Relaxed crystal structures

YCu2O4 (C2/c), relaxed in r2SCAN+U:
{"group": "C2/c", "cell": {"a": 7.809, "b": 9.564, "c": 5.602, "beta": 133.3}, "sites": [["Y", "4e", 0, 0.3752, 0.25], ["Cu", "4a", 0, 0, 0], ["Cu", "4c", 0.25, 0.25, 0], ["O", "8f", 0.1554, 0.1794, 0.1987], ["O", "8f", 0.2102, 0.4254, 0.0971]]}

CuMg3O4 (I4/mmm), relaxed in r2SCAN+U:
{"group": "I4/mmm", "cell": {"a": 4.125, "c": 8.776}, "sites": [["Cu", "2a", 0, 0, 0], ["Mg", "2b", 0, 0, 0.5], ["Mg", "4d", 0, 0.5, 0.25], ["O", "4c", 0, 0.5, 0], ["O", "4e", 0, 0, 0.2623]]}

CuZn4O5 (I-4), relaxed in r2SCAN+U:
{"group": "I-4", "cell": {"a": 7.458, "c": 4.184}, "sites": [["Cu", "2a", 0, 0, 0], ["Zn", "8g", 0.2039, 0.4055, -0.0023], ["O", "8g", 0.1033, 0.2026, 0.2372], ["O", "2d", 0, 0.5, 0.75]]}

CuPd3O4 (Pmna), relaxed in r2SCAN+U:
{"group": "Pmna", "cell": {"a": 5.3, "b": 8.522, "c": 4.266}, "sites": [["Cu", "2a", 0, 0, 0], ["Pd", "4h", 0, 0.2431, 0.4963], ["Pd", "2d", 0, 0.5, 0], ["O", "4g", 0.25, 0.1141, 0.25], ["O", "4g", 0.25, 0.3708, 0.75]]}

CuPd4O5 (Cccm), relaxed in r2SCAN+U:
{"group": "Cccm", "cell": {"a": 21.365, "b": 4.278, "c": 5.309}, "sites": [["Cu", "4e", 0.25, 0.25, 0], ["Pd", "8l", 0.0513, 0.2504, 0], ["Pd", "8l", 0.1534, 0.7539, 0], ["O", "4a", 0, 0, 0.25], ["O", "8g", 0.3973, 0, 0.25], ["O", "8g", 0.2047, 0, 0.25]]}

CuPd4O5 (Ama2), relaxed in r2SCAN+U:
{"group": "Ama2", "cell": {"a": 5.309, "b": 21.405, "c": 4.277}, "sites": [["Cu", "4b", 0.25, 0.1507, 0.75], ["Pd", "4b", 0.25, 0.0515, 0.2559], ["Pd", "4b", 0.25, 0.2491, 0.2462], ["Pd", "4b", 0.25, 0.3494, 0.75], ["Pd", "4b", 0.25, 0.4496, 0.2515], ["O", "4a", 0, 0, 0.0023], ["O", "8c", 0.0041, 0.1023, 0.5081], ["O", "8c", 0.0036, 0.199, 0.993]]}
